Relaxed crystal structures

NaLiMgS2 (P3m1), relaxed in r2SCANh:
{"group": "P3m1", "cell": {"a": 4.054, "c": 6.818}, "sites": [["Na", "1a", 0, 0, 0], ["Li", "1b", "1/3", "2/3", 0.3113], ["Mg", "1c", "2/3", "1/3", 0.592], ["S", "1b", "1/3", "2/3", 0.7103], ["S", "1c", "2/3", "1/3", 0.2384]]}

NaLiZnS2 (P3m1), relaxed in r2SCANh:
{"group": "P3m1", "cell": {"a": 3.944, "c": 6.746}, "sites": [["Na", "1a", 0, 0, 0], ["Li", "1b", "1/3", "2/3", 0.3305], ["Zn", "1c", "2/3", "1/3", 0.5882], ["S", "1b", "1/3", "2/3", 0.7098], ["S", "1c", "2/3", "1/3", 0.2464]]}

LiCuZnS2 (P3m1), relaxed in r2SCANh:
{"group": "P3m1", "cell": {"a": 3.841, "c": 6.489}, "sites": [["Li", "1a", 0, 0, 0], ["Cu", "1b", "1/3", "2/3", 0.2463], ["Zn", "1c", "2/3", "1/3", 0.6062], ["S", "1b", "1/3", "2/3", 0.7449], ["S", "1c", "2/3", "1/3", 0.2453]]}

Li2ZnS2 (P3m1), relaxed in r2SCANh:
{"group": "P3m1", "cell": {"a": 3.881, "c": 6.324}, "sites": [["Li", "1a", 0, 0, 0], ["Li", "1b", "1/3", "2/3", 0.2929], ["Zn", "1c", "2/3", "1/3", 0.565], ["S", "1b", "1/3", "2/3", 0.69], ["S", "1c", "2/3", "1/3", 0.1924]]}

LiCuMgS2 (P3m1), relaxed in r2SCANh:
{"group": "P3m1", "cell": {"a": 3.807, "c": 6.191}, "sites": [["Mg", "1a", 0, 0, 0], ["Cu", "1b", "1/3", "2/3", 0.3821], ["Li", "1c", "2/3", "1/3", 0.6249], ["S", "1b", "1/3", "2/3", 0.7657], ["S", "1c", "2/3", "1/3", 0.2387]]}

LiCuMgS2 (P21/m), relaxed in r2SCANh:
{"group": "P2_1/m", "cell": {"a": 6.57, "b": 3.81, "c": 6.263, "beta": 89.6}, "sites": [["Mg", "2e", 0.7503, 0.25, -0.0069], ["Cu", "2e", 0.0778, 0.25, 0.3911], ["Li", "2e", 0.4151, 0.25, 0.6277], ["S", "2e", 0.0818, 0.25, 0.7686], ["S", "2e", 0.411, 0.25, 0.2358]]}

LiCuBeS2 (P3m1), relaxed in r2SCANh:
{"group": "P3m1", "cell": {"a": 3.683, "c": 6.212}, "sites": [["Li", "1a", 0, 0, 0], ["Cu", "1b", "1/3", "2/3", 0.3326], ["Be", "1c", "2/3", "1/3", 0.5664], ["S", "1b", "1/3", "2/3", 0.7008], ["S", "1c", "2/3", "1/3", 0.2172]]}

LiCuBeS2 (Fdd2), relaxed in r2SCANh:
{"group": "Fdd2", "cell": {"a": 8.089, "b": 7.491, "c": 10.088}, "sites": [["Be", "8a", 0, 0, 0], ["Cu", "8a", 0, 0, 0.2663], ["Li", "8a", 0, 0, 0.5283], ["S", "16b", 0.2198, 0.0221, 0.1202]]}

Li2BeS2 (Fdd2), relaxed in r2SCANh:
{"group": "Fdd2", "cell": {"a": 8.08, "b": 7.538, "c": 10.009}, "sites": [["Be", "8a", 0, 0, 0], ["Li", "8a", 0, 0, 0.2702], ["Li", "8a", 0, 0, 0.5396], ["S", "16b", 0.2196, 0.0202, 0.1276]]}

LiCuBeS2 (C2/m), relaxed in r2SCANh:
{"group": "I2/m", "cell": {"a": 5.98, "b": 5.58, "c": 8.878, "beta": 89.86}, "sites": [["Be", "4g", 0, 0.2488, 0], ["S", "4i", 0.1993, 0, 0.1237], ["S", "4i", 0.7127, 0, 0.3922], ["Cu", "4i", 0.098, 0, 0.3729], ["Li", "4i", 0.6144, 0, 0.1353]]}

LiCuMgS2 (P2/m), relaxed in r2SCANh:
{"group": "P2/m", "cell": {"a": 6.571, "b": 3.806, "c": 6.235, "beta": 90.61}, "sites": [["Mg", "1a", 0, 0, 0], ["Mg", "1e", 0.5, 0.5, 0], ["Cu", "2m", 0.3347, 0, 0.3897], ["Li", "2n", 0.8337, 0.5, 0.3737], ["S", "2m", 0.3329, 0, 0.7676], ["S", "2n", 0.8278, 0.5, 0.7629]]}

LiCuMgS2 (P3m1), relaxed in PBEsol:
{"group": "P3m1", "cell": {"a": 3.787, "c": 6.132}, "sites": [["Mg", "1a", 0, 0, 0], ["Cu", "1b", "1/3", "2/3", 0.3799], ["Li", "1c", "2/3", "1/3", 0.6255], ["S", "1b", "1/3", "2/3", 0.7641], ["S", "1c", "2/3", "1/3", 0.2414]]}

LiCuMgS2 (P-3m1), relaxed in r2SCANh:
{"group": "P-3m1", "cell": {"a": 3.804, "c": 12.402}, "sites": [["Mg", "1a", 0, 0, 0], ["Mg", "1b", 0, 0, 0.5], ["Cu", "2d", "1/3", "2/3", 0.191], ["Li", "2d", "2/3", "1/3", 0.3119], ["S", "2d", "1/3", "2/3", 0.3824], ["S", "2d", "2/3", "1/3", 0.1189]]}
